Relaxed crystal structures

LaVO3 (Pnma), relaxed in PBE:
{"group": "Pnma", "cell": {"a": 5.655, "b": 7.704, "c": 5.57}, "sites": [["La", "4c", 0.0393, 0.25, 0.4905], ["V", "4a", 0, 0, 0], ["O", "4c", 0.4903, 0.25, 0.5629], ["O", "8d", 0.2124, 0.5359, 0.7114]]}

SrLaScO4 (Cmc21), relaxed in PBE:
{"group": "Cmc2_1", "cell": {"a": 5.737, "b": 12.479, "c": 5.882}, "sites": [["Sc", "4a", 0, 0.2453, 0], ["La", "4a", 0, 0.6079, 0.0114], ["Sr", "4a", 0, 0.8953, 0.9832], ["O", "8b", 0.2456, 0.2723, 0.2526], ["O", "4a", 0, 0.4288, 0.9105], ["O", "4a", 0, 0.0832, 0.0611]]}

SrLaScO4 (Aem2), no spin, relaxed in PBE:
{"group": "Aem2", "cell": {"a": 5.875, "b": 5.74, "c": 12.453}, "sites": [["Sc", "4c", 0.7495, 0.25, 0], ["La", "4c", 0.7711, 0.25, 0.3528], ["Sr", "4c", 0.7387, 0.25, 0.6405], ["O", "4a", 0, 0, 0.0109], ["O", "4b", 0.5, 0, 0.9679], ["O", "4c", 0.6887, 0.25, 0.1706], ["O", "4c", 0.8333, 0.25, 0.8269]]}

La2Y2Sc2O9 (C2/m), relaxed in PBE:
{"group": "C2/m", "cell": {"a": 14.35, "b": 3.474, "c": 8.697, "beta": 102.86}, "sites": [["La", "4i", 0.6329, 0, 0.4895], ["Y", "4i", 0.6841, 0, 0.1243], ["Sc", "4i", 0.9717, 0, 0.1757], ["O", "4i", 0.1172, 0, 0.2608], ["O", "4i", 0.8303, 0, 0.044], ["O", "4i", 0.78, 0, 0.3711], ["O", "4i", 0.4667, 0, 0.3164], ["O", "2b", 0, 0.5, 0]]}

La2YScO6 (P21/c), relaxed in PBE:
{"group": "P2_1/n", "cell": {"a": 5.797, "b": 5.983, "c": 8.365, "beta": 89.65}, "sites": [["La", "4e", 0.4851, 0.0486, 0.2504], ["Y", "2a", 0, 0, 0], ["Sc", "2d", 0, 0, 0.5], ["O", "4e", 0.6177, 0.4513, 0.2419], ["O", "4e", 0.6891, 0.2051, 0.9356], ["O", "4e", 0.7058, 0.1914, 0.5613]]}
